Relaxed point defects in Zn2InAgS4 (I-4)

Each is one defect in a periodic cell, named by the atoms that it adds and removes. Nearby atoms may have rearranged, and its site needn't be the most stable one. Unless it was free, the lattice is the bulk crystal's, which may come from another functional.

One S vacancy (Ag6In6S23Zn12, charge +2), loosely relaxed in r2SCAN+rVV10:
47
Lattice="2.7923 -8.377 -5.5341 2.7923 8.377 -5.5341 8.377 -2.7923 5.5341" pbc="T T T"
Zn 5.616 -2.823 -8.363
S 4.257 -4.033 -6.912
S 6.968 -1.511 -6.941
S 4.194 1.63 -6.917
In 5.066 -0.384 -5.969
In 5.607 -5.625 -5.573
Zn 8.325 -2.814 -5.514
Zn 13.921 -2.789 -5.546
Zn 2.781 2.836 -5.479
S 4.06 -6.985 -4.209
S 7.126 -4.249 -4.17
S 9.559 -1.313 -4.204
S 4.108 4.213 -4.192
S 12.702 -4.187 -4.127
S 4.002 -1.477 -4.112
Zn 2.833 -5.628 -2.855
Ag 5.592 -8.372 -2.819
Zn 8.417 -5.601 -2.8
Ag 11.137 -2.732 -2.757
Zn 2.78 -0.007 -2.766
Ag 5.608 -2.876 -2.743
Zn 8.683 -0.308 -2.401
Ag 5.344 3.043 -2.433
S 9.741 -9.901 -1.386
S 6.998 -6.84 -1.413
S 4.089 -4.346 -1.376
S 9.77 -4.34 -1.372
S 1.396 -1.229 -1.376
S 4.21 1.182 -1.391
S 7.004 -1.333 -1.333
S 9.786 1.324 -1.341
S 7.043 4.385 -1.35
Zn 5.904 -5.174 -0.353
In 8.383 -8.366 -0.021
Zn 11.127 -5.681 -0.008
In 2.797 -2.719 -0.012
Zn 5.628 0 0.028
In 8.36 2.821 0.044
In 8.445 -2.821 0.075
S 9.901 -7.042 1.375
S 6.865 -4.181 1.416
S 4.352 -1.408 1.366
S 9.953 -1.4 1.394
S 6.877 1.394 1.382
Zn 5.588 -2.757 2.75
Ag 8.449 -5.591 2.759
Ag 8.41 0.003 2.813

One S vacancy (Ag6In6S23Zn12, charge -2), relaxed in r2SCAN+rVV10:
47
Lattice="2.7923 -8.377 -5.5341 2.7923 8.377 -5.5341 8.377 -2.7923 5.5341" pbc="T T T"
Zn 5.589 -0.025 -11.017
Zn 5.642 -2.836 -8.298
Ag 8.362 -0.034 -8.225
Zn 5.611 2.782 -8.22
S 4.171 1.489 -6.983
S 4.181 -4.08 -6.944
S 6.842 -1.496 -6.866
In 5.618 -5.609 -5.607
Zn 8.301 -2.786 -5.632
Zn 2.916 2.814 -5.567
In 11.119 -0.032 -5.494
In 5.637 5.53 -5.51
In 5.583 0.144 -5.155
Zn 8.387 2.563 -4.981
S 4.079 -6.944 -4.175
S 7.075 -4.209 -4.163
S 9.437 -1.285 -4.199
S 12.688 -4.238 -4.137
S 3.904 -1.579 -4.093
S 4.217 4.097 -4.063
Ag 6.26 2.212 -3.4
Zn 8.318 0.596 -3.15
Ag 11.056 -2.722 -2.869
Zn 2.809 -0.052 -2.782
Zn 8.363 5.575 -2.76
Zn 8.276 -5.595 -2.729
Ag 5.556 -2.801 -2.601
S 7.067 -1.059 -1.538
S 4.252 1.333 -1.529
S 6.913 4.252 -1.474
S 9.702 -4.316 -1.404
S 9.728 -9.938 -1.328
S 6.936 -6.821 -1.255
S 1.453 -1.263 -1.305
S 9.779 1.279 -1.317
S 4.254 -4.482 -1.188
In 8.384 -2.623 -0.115
Zn 5.584 0.024 -0.095
Zn 11.084 -5.635 -0.022
In 8.343 2.808 -0.025
S 9.981 -1.398 1.347
S 9.885 -7.054 1.405
S 6.949 -4.012 1.356
S 4.354 -1.373 1.357
S 6.785 1.433 1.38
Ag 8.344 -0.051 2.718
Ag 8.367 -5.544 2.781

One S vacancy (Ag6In6S23Zn12, charge +1, atomic moments summing to 0.5 μB), relaxed in r2SCAN+rVV10:
47
Lattice="2.7923 -8.377 -5.5341 2.7923 8.377 -5.5341 8.377 -2.7923 5.5341" pbc="T T T"
Zn 5.588 -2.757 -8.27
Ag 8.313 -0.058 -8.341
Zn 5.538 2.73 -8.344
S 4.229 -4.056 -6.917
S 4.182 1.511 -6.927
S 6.893 -1.468 -6.849
In 5.598 -5.602 -5.557
Zn 2.837 -2.766 -5.565
Zn 8.306 -2.844 -5.642
Zn 2.832 2.803 -5.552
Zn 13.918 -2.8 -5.518
In 5.642 0.172 -5.333
S 9.529 -1.312 -4.268
S 4.051 -6.968 -4.193
S 7.131 -4.227 -4.181
S 4.061 4.229 -4.154
S 12.667 -4.204 -4.143
S 4.043 -1.385 -4.137
Ag 11.061 -2.712 -2.856
Zn 8.411 -5.582 -2.799
Ag 5.539 -2.869 -2.785
Zn 2.804 -0.022 -2.76
Ag 5.552 2.704 -2.849
Zn 8.347 5.566 -2.761
Zn 8.593 -0.303 -2.484
S 9.699 -9.94 -1.357
S 6.976 -6.844 -1.438
S 4.069 -4.356 -1.367
S 9.759 -4.323 -1.381
S 1.401 -1.224 -1.357
S 4.206 1.215 -1.388
S 9.757 1.277 -1.386
S 6.967 4.244 -1.446
S 6.971 -1.349 -1.334
Zn 5.873 -5.209 -0.333
In 8.386 -8.325 -0.016
In 2.776 -2.74 0.021
Zn 5.601 0.001 0.027
In 8.356 2.79 0.026
In 8.448 -2.804 0.072
S 9.943 -6.996 1.338
S 6.869 -4.182 1.414
S 4.343 -1.419 1.382
S 9.956 -1.385 1.392
S 6.869 1.382 1.398
Ag 8.481 -5.617 2.802
Ag 8.391 -0.061 2.851

One S vacancy (Ag6In6S23Zn12, charge -1, atomic moments summing to 0.6 μB), relaxed in r2SCAN+rVV10:
47
Lattice="2.7923 -8.377 -5.5341 2.7923 8.377 -5.5341 8.377 -2.7923 5.5341" pbc="T T T"
Zn 5.59 -0.007 -11.041
Zn 5.649 -2.821 -8.302
Ag 8.368 -0.009 -8.251
Zn 5.589 2.771 -8.277
S 4.205 -4.067 -6.946
S 6.887 -1.489 -6.86
S 4.197 1.496 -6.943
In 5.641 -5.602 -5.624
Zn 8.318 -2.804 -5.603
In 11.125 0.002 -5.488
Zn 2.871 2.801 -5.539
In 5.591 5.554 -5.505
In 5.678 0.175 -5.257
Zn 8.267 2.687 -5.192
S 4.091 -6.938 -4.198
S 7.086 -4.215 -4.16
S 12.704 -4.232 -4.15
S 3.997 -1.453 -4.152
S 9.466 -1.285 -4.172
S 4.205 4.086 -4.063
Ag 6.335 2.179 -3.377
Zn 8.236 0.339 -2.922
Ag 11.087 -2.735 -2.841
Zn 2.841 -0.013 -2.777
Zn 8.281 -5.594 -2.718
Ag 5.541 -2.805 -2.679
Zn 8.338 5.578 -2.74
S 7.022 -1.151 -1.457
S 4.302 1.346 -1.537
S 6.903 4.223 -1.482
S 9.714 -4.325 -1.393
S 9.705 -9.926 -1.324
S 4.195 -4.421 -1.268
S 1.455 -1.241 -1.342
S 9.753 1.273 -1.337
S 6.908 -6.812 -1.244
In 8.377 -2.71 -0.051
Zn 5.569 0.031 -0.056
Zn 11.153 -5.6 -0.023
In 8.335 2.81 -0.006
S 9.911 -7.015 1.388
S 6.871 -4.086 1.379
S 4.339 -1.384 1.361
S 9.945 -1.407 1.368
S 6.786 1.431 1.396
Ag 8.373 -5.558 2.785
Ag 8.339 -0.036 2.751

One In vacancy (Ag6In5S24Zn12, charge -3), relaxed in r2SCAN+rVV10:
47
Lattice="2.7923 -8.377 -5.5341 2.7923 8.377 -5.5341 8.377 -2.7923 5.5341" pbc="T T T"
Zn 5.591 -0.01 -11.026
Zn 5.692 -2.739 -8.213
Ag 8.287 -0.09 -8.208
Zn 5.486 2.754 -8.202
S 4.198 -4.048 -6.913
S 6.854 -1.475 -6.787
S 4.34 1.478 -6.778
Zn 8.297 -2.726 -5.63
Zn 2.886 2.713 -5.617
In 5.566 -5.58 -5.536
Zn 2.861 -2.719 -5.453
In 11.129 -0.008 -5.504
Zn 8.302 2.713 -5.475
In 5.592 5.541 -5.528
S 4.089 -1.262 -4.285
S 7.073 1.269 -4.292
S 7.126 -4.22 -4.17
S 9.634 -1.425 -4.156
S 4.024 4.21 -4.161
S 4.039 -6.941 -4.142
S 12.705 -4.22 -4.132
Ag 5.506 -2.695 -2.884
Zn 2.832 -0.099 -2.856
Zn 8.341 0.1 -2.875
Ag 5.666 2.71 -2.883
Zn 8.373 -5.581 -2.774
Ag 11.174 2.777 -2.761
Zn 8.373 5.562 -2.776
Ag 11.261 -2.681 -2.657
S 9.734 -9.927 -1.352
S 7.011 -6.846 -1.392
S 4.205 -4.302 -1.392
S 9.756 -4.333 -1.388
S 7.028 -1.246 -1.412
S 9.75 1.232 -1.358
S 4.137 1.264 -1.394
S 6.999 4.311 -1.381
S 1.426 -1.252 -1.348
Zn 5.575 -0.013 -0.062
In 8.406 -2.766 -0.028
In 8.41 2.801 -0.016
S 9.921 -7.017 1.348
S 6.855 -4.155 1.341
S 6.83 1.416 1.334
S 4.333 -1.408 1.369
S 9.905 -1.401 1.379
Ag 8.363 0.004 2.775

One In vacancy (Ag6In5S24Zn12, charge -2, atomic moments summing to 0.7 μB), relaxed in r2SCAN+rVV10:
47
Lattice="2.7923 -8.377 -5.5341 2.7923 8.377 -5.5341 8.377 -2.7923 5.5341" pbc="T T T"
Zn 5.599 -0.011 -11.03
Zn 5.687 -2.744 -8.201
Ag 8.294 -0.09 -8.228
Zn 5.531 2.756 -8.197
S 4.196 -4.048 -6.914
S 6.886 -1.475 -6.792
S 4.271 1.478 -6.84
Zn 8.31 -2.741 -5.601
Zn 2.868 2.726 -5.591
In 5.573 -5.58 -5.545
Zn 2.865 -2.72 -5.452
In 11.152 0.013 -5.509
Zn 8.31 2.716 -5.473
In 5.585 5.554 -5.525
S 4.112 -1.237 -4.319
S 7.066 1.244 -4.324
S 7.116 -4.208 -4.159
S 4.049 -6.942 -4.141
S 12.716 -4.228 -4.132
S 9.628 -1.395 -4.147
S 4.04 4.198 -4.143
Ag 5.486 -2.679 -2.889
Ag 5.688 2.691 -2.898
Zn 8.367 -5.581 -2.768
Zn 2.852 -0.101 -2.849
Zn 8.321 0.103 -2.848
Zn 8.368 5.566 -2.761
Ag 11.219 -2.704 -2.711
S 7.004 -6.846 -1.387
S 4.209 -4.291 -1.386
S 9.756 -4.334 -1.384
S 1.429 -1.252 -1.36
S 7.014 -1.248 -1.408
S 9.757 1.236 -1.363
S 4.15 1.263 -1.401
S 6.987 4.298 -1.379
S 9.736 -9.927 -1.344
Zn 5.569 -0.012 -0.051
In 8.398 -2.769 -0.021
In 8.402 2.792 -0.001
S 6.84 -4.153 1.346
S 6.823 1.411 1.346
S 9.94 -7.014 1.376
S 4.33 -1.411 1.378
S 9.917 -1.41 1.381
Ag 8.373 -5.589 2.755
Ag 8.361 -0.007 2.769

One interstitial S atom (Ag6In6S25Zn12, charge -2), loosely relaxed in r2SCAN+rVV10:
49
Lattice="2.7923 -8.377 -5.5341 2.7923 8.377 -5.5341 8.377 -2.7923 5.5341" pbc="T T T"
Zn 5.185 -2.896 -8.453
Ag 8.388 -0.047 -8.139
S 6.875 -1.605 -6.962
S 4.218 1.569 -6.94
S 4.756 -4.283 -6.486
Zn 3.024 -3.035 -5.62
In 5.599 -0.015 -5.611
In 5.423 5.556 -5.559
Zn 8.31 -2.716 -5.494
Zn 8.326 2.784 -5.513
In 6.289 -5.764 -5.209
S 12.941 -3.863 -4.35
S 4.056 -1.419 -4.286
S 9.657 -1.312 -4.16
S 7.063 1.385 -4.158
S 3.938 4.194 -4.175
S 4.286 -6.909 -4.14
S 7.221 -3.834 -3.802
S 11.373 -6.442 -3.313
Zn 2.731 -0.094 -2.991
Zn 2.882 -5.644 -2.819
Ag 11.22 -2.831 -2.833
Zn 8.375 0.058 -2.78
Zn 8.311 5.59 -2.798
Zn 8.473 -5.477 -2.662
Ag 5.502 2.844 -2.71
Ag 5.405 -2.622 -2.601
S 4.11 1.055 -1.648
S 9.683 -9.84 -1.464
S 1.396 -1.253 -1.491
S 9.706 1.347 -1.411
S 6.96 4.381 -1.356
S 7.009 -6.768 -1.327
S 9.907 -4.367 -1.28
S 4.11 -4.324 -1.339
S 7.085 -1.231 -1.328
Zn 5.389 -0.215 -0.166
Zn 11.101 0.036 -0.074
Zn 0.222 0.276 -0.139
In 8.385 -8.337 -0.01
In 8.403 -2.87 -0.04
In 8.402 2.95 0.092
S 5.818 1.72 0.933
S 9.993 -7.041 1.345
S 4.196 -1.499 1.342
S 9.888 -1.439 1.272
S 6.797 -4.156 1.356
Ag 8.385 -5.628 2.667
Ag 8.896 -0.305 3.304

One interstitial Ag atom (Ag7In6S24Zn12, charge +1), relaxed in r2SCAN+rVV10:
49
Lattice="2.7923 -8.377 -5.5341 2.7923 8.377 -5.5341 8.377 -2.7923 5.5341" pbc="T T T"
Zn 5.663 -2.758 -8.389
Ag 8.387 0.002 -8.287
S 4.273 1.55 -6.992
S 6.972 -1.523 -6.929
S 4.397 -3.888 -6.789
Zn 2.878 2.835 -5.664
Zn 8.399 -2.77 -5.574
In 5.588 0.013 -5.567
In 5.705 -5.575 -5.485
Zn 2.806 -2.727 -5.475
In 11.108 0.025 -5.471
Zn 2.831 8.351 -5.5
S 4.098 -6.947 -4.194
S 12.713 -4.207 -4.163
S 7.134 1.386 -4.207
S 4.064 4.219 -4.234
S 7.215 -4.185 -4.145
S 9.6 -1.379 -4.143
S 4.086 -1.345 -4.14
Zn 2.857 -5.572 -2.807
Ag 5.625 -2.798 -2.831
Ag 11.187 -2.76 -2.791
Zn 8.358 0.029 -2.8
Ag 5.617 2.822 -2.842
Zn 8.394 -5.582 -2.724
Zn 2.82 -0.023 -2.72
Ag 11.174 -8.346 -1.549
S 4.172 1.315 -1.453
S 6.988 4.403 -1.486
S 7.017 -6.838 -1.387
S 9.827 -4.367 -1.429
S 4.201 -4.304 -1.416
S 7.015 -1.253 -1.415
S 1.402 -1.24 -1.398
S 9.75 1.289 -1.423
S 9.601 -10.043 -1.276
In 8.378 -2.878 -0.125
In 2.812 -2.782 -0.064
Zn 5.534 0.004 -0.122
In 8.404 2.931 -0.13
Zn 5.577 -5.579 -0.046
S 10.112 -1.592 1.158
S 6.721 1.586 1.173
S 6.843 -4.16 1.314
S 4.315 -1.355 1.296
Ag 8.418 -0.007 1.322
S 9.938 -6.995 1.368
Zn 5.555 -2.757 2.615
Ag 8.381 -5.557 2.717

One interstitial Zn atom (Ag6In6S24Zn13, charge +2), relaxed in r2SCAN+rVV10:
49
Lattice="2.7923 -8.377 -5.5341 2.7923 8.377 -5.5341 8.377 -2.7923 5.5341" pbc="T T T"
Zn 5.572 -2.776 -8.297
Ag 8.348 -0.001 -8.281
S 4.235 -4.036 -6.894
S 6.933 -1.53 -6.906
S 4.25 1.532 -6.939
Zn 8.342 2.731 -5.552
Zn 2.827 -8.321 -5.529
In 5.599 -5.56 -5.504
Zn 2.816 -2.846 -5.486
Zn 8.352 -2.748 -5.548
In 5.568 -0.017 -5.535
Zn 2.971 2.788 -5.547
In 5.59 5.58 -5.527
S 4.075 -6.939 -4.159
S 7.188 -4.22 -4.155
S 9.644 -1.387 -4.17
S 7.091 1.36 -4.156
S 12.749 -4.131 -4.132
S 4.02 -1.357 -4.142
S 4.04 4.235 -4.146
Ag 5.557 -2.847 -2.853
Zn 8.369 -0.018 -2.869
Zn 2.847 -5.573 -2.76
Ag 5.607 2.824 -2.797
Zn 8.339 -5.591 -2.706
Ag 11.158 -2.762 -2.746
Zn 2.802 -0.056 -2.684
S 9.754 -9.913 -1.38
S 7.006 -6.869 -1.367
S 9.836 -4.414 -1.417
S 4.191 -4.313 -1.354
S 4.142 1.319 -1.43
S 6.953 4.428 -1.449
S 1.394 -1.264 -1.349
S 7.057 -1.298 -1.296
S 9.683 1.26 -1.291
Zn 5.411 0.02 -0.051
In 8.396 -8.38 0.01
In 8.377 -3.097 -0.004
In 8.382 3.087 -0.033
Zn 8.373 -0.019 0.189
S 9.892 -1.482 1.277
S 6.865 1.469 1.253
S 9.919 -7.023 1.408
S 6.771 -4.248 1.413
S 4.312 -1.385 1.369
Ag 8.421 -5.566 2.738
Zn 5.593 -2.73 2.728
Ag 8.389 0.02 2.865

One interstitial Zn atom (Ag6In6S24Zn13, charge +1, atomic moments summing to 0.7 μB), relaxed in r2SCAN+rVV10:
49
Lattice="2.7923 -8.377 -5.5341 2.7923 8.377 -5.5341 8.377 -2.7923 5.5341" pbc="T T T"
Zn 5.579 -2.763 -8.306
Ag 8.364 0.009 -8.267
S 4.267 -4.047 -6.903
S 6.931 -1.521 -6.895
S 4.235 1.549 -6.948
Zn 2.829 -8.314 -5.538
In 5.611 -5.558 -5.503
Zn 2.838 -2.868 -5.502
Zn 8.319 -2.741 -5.492
In 5.522 -0.027 -5.546
Zn 2.987 2.81 -5.512
Zn 8.319 2.769 -5.524
S 4.08 -6.939 -4.153
S 12.752 -4.125 -4.15
S 9.621 -1.349 -4.156
S 7.034 1.374 -4.201
S 4.08 4.282 -4.152
S 7.2 -4.251 -4.118
S 4.012 -1.38 -4.131
Zn 8.318 0.04 -2.883
Zn 2.849 -5.576 -2.752
Ag 5.586 -2.842 -2.844
Ag 11.146 -2.745 -2.769
Ag 5.62 2.846 -2.787
Zn 8.408 -5.644 -2.707
Zn 2.783 -0.016 -2.716
S 9.956 -4.503 -1.494
S 9.752 -9.896 -1.38
S 4.185 -4.293 -1.363
S 1.402 -1.246 -1.364
S 6.975 -1.186 -1.376
S 4.131 1.338 -1.441
S 6.92 4.445 -1.386
S 6.997 -6.837 -1.349
S 9.674 1.242 -1.272
Zn 5.419 0.038 -0.092
In 8.383 -8.368 0.01
In 8.314 -3.209 -0.047
In 2.822 -2.751 0
In 8.38 3.055 -0.036
Zn 8.368 -0.13 0.168
S 6.886 1.431 1.244
S 9.967 -1.438 1.268
S 9.932 -7.03 1.403
S 4.338 -1.362 1.376
S 6.674 -4.354 1.564
Ag 8.436 -5.601 2.764
Zn 5.568 -2.749 2.762
Ag 8.443 -0.012 2.841

One interstitial In atom (Ag6In7S24Zn12, charge +3), loosely relaxed in r2SCAN+rVV10:
49
Lattice="2.7923 -8.377 -5.5341 2.7923 8.377 -5.5341 8.377 -2.7923 5.5341" pbc="T T T"
Zn 5.521 -2.672 -8.425
Zn 5.445 2.783 -8.267
Ag 8.225 -0.056 -8.236
S 4.089 -4.092 -6.891
S 6.797 -1.595 -6.888
S 4.069 1.524 -6.912
In 5.448 -0.009 -5.563
Zn 8.256 2.751 -5.555
Zn 8.256 -2.791 -5.542
In 10.987 0.035 -5.482
In 5.519 -5.71 -5.301
S 3.993 4.359 -4.338
S 12.555 -4.154 -4.182
S 3.914 -1.375 -4.181
S 9.506 -1.401 -4.179
S 7.009 1.329 -4.22
S 3.883 -7.021 -4.096
S 7.058 -4.226 -4.146
Ag 5.467 -2.79 -2.813
Ag 11.037 -2.761 -2.774
Zn 8.254 -0.013 -2.829
Ag 2.986 2.781 -2.751
Ag 5.701 2.833 -2.818
Ag 11.085 2.764 -2.792
Zn 8.246 5.535 -2.846
Zn 8.247 -5.58 -2.705
Zn 2.7 -0.087 -2.733
S 9.629 -9.926 -1.379
S 6.88 -6.868 -1.401
S 4.109 -4.368 -1.43
S 9.669 -4.331 -1.397
S 1.3 -1.281 -1.396
S 6.903 -1.274 -1.43
S 9.604 1.257 -1.447
S 6.916 4.379 -1.359
S 4.116 1.168 -1.261
Zn 11.101 0.11 -0.162
In 8.145 -2.915 -0.111
In 2.871 -2.714 -0.136
In 8.343 2.845 -0.091
Zn 5.596 -0.125 0.041
Zn 11.124 5.531 0.016
Zn 10.946 -5.54 0.083
S 9.703 -1.418 1.329
S 9.808 -7.046 1.372
S 6.716 -4.23 1.37
S 4.239 -1.377 1.403
S 6.785 1.434 1.377
In 8.205 -0.013 2.799

One interstitial In atom (Ag6In7S24Zn12, charge +1), loosely relaxed in r2SCAN+rVV10:
49
Lattice="2.7923 -8.377 -5.5341 2.7923 8.377 -5.5341 8.377 -2.7923 5.5341" pbc="T T T"
Zn 5.728 -2.623 -8.29
S 4.351 1.501 -6.977
S 7.135 -1.479 -6.905
S 4.423 -3.958 -6.774
Zn 2.916 2.753 -5.712
In 5.804 -5.58 -5.472
Zn 2.821 -2.773 -5.533
Zn 8.476 -2.814 -5.533
In 5.683 -0.012 -5.538
Zn 8.381 2.783 -5.492
In 5.57 5.517 -5.548
In 11.196 0.014 -5.419
S 4.212 -6.922 -4.169
S 12.859 -4.071 -4.18
S 4.085 -1.354 -4.211
S 4.01 4.19 -4.17
S 7.087 -4.007 -4.087
S 9.665 -1.39 -4.129
S 7.134 1.395 -4.127
Ag 5.764 -8.336 -2.794
Zn 2.921 -5.593 -2.793
Ag 11.228 -2.8 -2.772
Zn 2.807 -0.07 -2.798
Zn 8.412 0.017 -2.792
Ag 5.616 2.874 -2.762
Zn 8.265 -5.432 -2.704
Ag 5.51 -2.674 -2.667
Zn 8.389 5.484 -2.73
S 9.863 1.243 -1.496
S 4.126 1.265 -1.512
S 4.218 -4.338 -1.353
S 9.806 -4.338 -1.403
S 1.467 -1.295 -1.409
S 7.061 -1.213 -1.364
S 9.766 -9.971 -1.286
S 7.055 -6.811 -1.295
S 7.094 4.251 -1.31
Zn 5.431 -0.096 -0.177
In 8.367 -2.832 -0.055
Zn 0.238 0.034 0.008
In 8.568 2.74 0.058
S 6.32 1.733 1.023
S 4.354 -1.507 1.349
S 10.032 -1.523 1.25
S 10.033 -7.016 1.367
S 6.875 -4.168 1.368
In 9.231 0.777 2.04
Ag 6.659 -0.02 2.548
Ag 8.458 -5.585 2.669

One interstitial In atom (Ag6In7S24Zn12, charge +2, atomic moments summing to 0.7 μB), loosely relaxed in r2SCAN+rVV10:
49
Lattice="2.7923 -8.377 -5.5341 2.7923 8.377 -5.5341 8.377 -2.7923 5.5341" pbc="T T T"
Zn 5.492 -2.681 -8.362
Ag 8.252 -0.024 -8.286
Zn 5.46 2.783 -8.282
S 6.852 -1.558 -6.903
S 4.101 1.508 -6.932
S 4.1 -3.882 -6.746
In 5.456 -0.028 -5.557
Zn 8.247 2.746 -5.551
Zn 8.27 -2.8 -5.543
Zn 13.896 -2.807 -5.529
In 11.002 0.019 -5.489
In 5.503 -5.631 -5.364
S 3.943 4.329 -4.324
S 12.574 -4.165 -4.192
S 9.503 -1.397 -4.166
S 6.992 1.343 -4.203
S 3.906 -6.99 -4.126
S 7.089 -4.238 -4.139
S 3.932 -1.36 -4.139
Ag 5.471 -2.828 -2.832
Ag 11.045 -2.776 -2.777
Zn 8.248 -0.004 -2.815
Ag 5.577 2.82 -2.823
Ag 11.075 2.806 -2.772
Zn 8.256 5.536 -2.834
Zn 8.28 -5.636 -2.739
Zn 2.711 -0.04 -2.73
Ag 2.811 2.78 -2.715
S 6.88 -1.277 -1.451
S 9.628 -9.903 -1.392
S 6.891 -6.864 -1.392
S 4.097 -4.362 -1.414
S 9.678 -4.378 -1.433
S 1.31 -1.249 -1.386
S 9.613 1.26 -1.437
S 6.903 4.344 -1.384
S 4.14 1.182 -1.262
In 8.141 -2.948 -0.183
Zn 11.071 0.032 -0.152
In 2.827 -2.729 -0.107
In 8.321 2.825 -0.068
Zn 5.602 -0.118 0.04
Zn 10.923 -5.49 0.139
S 9.749 -1.559 1.176
S 9.784 -7.035 1.398
S 6.709 -4.225 1.351
S 4.251 -1.391 1.394
S 6.826 1.368 1.397
In 8.37 -0.028 2.828

S in place of one Ag atom (Ag5In6S25Zn12, charge +1), loosely relaxed in r2SCAN+rVV10:
48
Lattice="2.7923 -8.377 -5.5341 2.7923 8.377 -5.5341 8.377 -2.7923 5.5341" pbc="T T T"
Zn 5.603 -2.781 -8.379
S 4.207 -4.023 -6.972
S 4.185 1.58 -6.955
S 6.918 -1.489 -6.929
In 5.561 -5.508 -5.57
In 5.464 -0.005 -5.607
Zn 8.272 -2.739 -5.531
In 11.152 0.018 -5.532
Zn 2.819 2.866 -5.539
In 5.526 5.578 -5.531
S 4.071 -6.943 -4.225
S 7.116 -4.219 -4.17
S 12.703 -4.179 -4.183
S 4.034 -1.412 -4.183
S 9.613 -1.393 -4.19
S 7.11 1.311 -4.13
S 4.072 4.197 -4.142
Zn 2.767 0.005 -2.881
Ag 5.575 -8.345 -2.774
Zn 2.814 -5.583 -2.811
Zn 8.348 -5.597 -2.751
Ag 5.577 -2.805 -2.754
Ag 11.152 -2.802 -2.769
Zn 8.432 -0.063 -2.718
S 6.044 2.312 -2.316
S 9.695 -9.917 -1.381
S 4.133 -4.32 -1.374
S 9.733 -4.336 -1.385
S 7.015 -1.286 -1.372
S 1.467 -1.171 -1.384
S 4.234 1.219 -1.394
S 9.756 1.284 -1.393
S 6.989 4.361 -1.356
S 6.955 -6.821 -1.343
Zn 11.146 -5.612 -0.041
Zn 5.57 -5.503 -0.007
In 8.387 -2.812 0.012
In 8.384 2.767 0.028
Zn 5.65 -0.068 0.055
S 9.917 -1.379 1.333
S 9.914 -7 1.361
S 6.836 -4.171 1.4
S 4.292 -1.408 1.358
S 6.822 1.419 1.387
Zn 5.565 -2.76 2.71
Ag 8.438 -5.549 2.8
Ag 8.36 -0.03 2.782
Zn 8.356 -2.77 5.502

S in place of one Ag atom (Ag5In6S25Zn12, charge +2, atomic moments summing to 0.7 μB), loosely relaxed in r2SCAN+rVV10:
48
Lattice="2.7923 -8.377 -5.5341 2.7923 8.377 -5.5341 8.377 -2.7923 5.5341" pbc="T T T"
Zn 5.562 -2.703 -8.33
S 4.231 -4.061 -6.994
S 6.933 -1.475 -6.901
S 4.204 1.589 -6.927
In 5.59 -5.501 -5.561
Zn 8.347 -2.751 -5.554
In 5.39 -0.088 -5.611
In 11.159 0.027 -5.5
Zn 2.818 2.872 -5.537
S 4.111 -6.947 -4.236
S 7.167 -4.232 -4.194
S 4.013 -1.51 -4.175
S 9.545 -1.299 -4.176
S 4.015 4.326 -4.185
S 12.681 -4.107 -4.147
S 6.857 1.219 -3.881
Zn 2.724 -0.105 -2.911
Ag 5.567 -8.348 -2.757
Zn 2.829 -5.617 -2.823
Zn 8.368 -5.616 -2.758
Ag 5.599 -2.875 -2.778
Ag 11.094 -2.702 -2.758
S 5.522 2.261 -2.707
Zn 8.428 -0.087 -2.579
S 4.275 1.069 -1.461
S 9.729 -9.86 -1.378
S 9.781 -4.369 -1.404
S 4.116 -4.332 -1.36
S 1.442 -1.187 -1.359
S 7.016 4.431 -1.382
S 6.962 -6.825 -1.343
S 7.032 -1.4 -1.34
S 9.734 1.312 -1.345
Zn 5.778 -5.28 -0.157
Zn 11.152 -5.681 -0.063
Zn 11.142 -11.122 -0.024
In 8.474 -2.862 0.038
In 2.803 -2.738 0.004
In 8.377 2.884 0.007
Zn 5.779 -0.125 0.096
S 9.964 -1.393 1.346
S 9.928 -7.014 1.383
S 4.329 -1.36 1.377
S 6.861 1.452 1.354
S 6.89 -4.156 1.454
Zn 5.588 -2.727 2.749
Ag 8.378 -0.021 2.724
Ag 8.46 -5.6 2.825

S in place of one Zn atom (Ag6In6S25Zn11, charge +2), loosely relaxed in r2SCAN+rVV10:
48
Lattice="2.7923 -8.377 -5.5341 2.7923 8.377 -5.5341 8.377 -2.7923 5.5341" pbc="T T T"
S 5.558 -0.045 -10.873
Zn 5.754 -2.84 -8.187
Zn 5.389 2.836 -8.175
S 4.212 -4.032 -6.939
S 6.996 -1.474 -6.859
S 4.145 1.513 -6.821
In 5.622 -5.582 -5.645
In 11.073 0.024 -5.584
Zn 2.817 -2.769 -5.537
Zn 8.367 -2.79 -5.498
In 5.591 0.02 -5.459
Zn 8.355 2.776 -5.516
S 7.074 -4.24 -4.177
S 4.062 -1.403 -4.158
S 9.629 -1.372 -4.151
S 4.062 4.232 -4.167
S 3.874 -7.153 -4.12
S 12.797 -4.084 -4.059
S 7.124 1.396 -4.104
Ag 5.639 -8.394 -2.785
Zn 8.367 -5.567 -2.78
Zn 2.794 -0.049 -2.783
Ag 5.603 -2.782 -2.746
Ag 11.107 -2.766 -2.704
Zn 8.387 0.009 -2.74
Ag 5.565 2.81 -2.722
S 9.678 -9.728 -1.523
S 1.491 -1.464 -1.511
S 6.951 -6.798 -1.42
S 4.193 -4.412 -1.444
S 9.75 -4.354 -1.374
S 7.028 -1.264 -1.378
S 4.155 1.205 -1.381
S 9.791 1.274 -1.361
S 7.007 4.399 -1.382
In 8.354 2.81 -0.118
In 2.876 -2.864 -0.041
In 8.374 -2.809 0.004
Zn 5.636 -0.006 -0.02
Zn 11.12 0.003 0.085
S 9.955 -7.078 1.283
S 4.332 -1.406 1.316
S 6.856 1.486 1.332
S 6.826 -4.176 1.369
S 9.9 -1.454 1.405
Ag 8.405 -5.671 2.623
Zn 5.584 -2.759 2.726
Ag 8.39 0.068 2.673
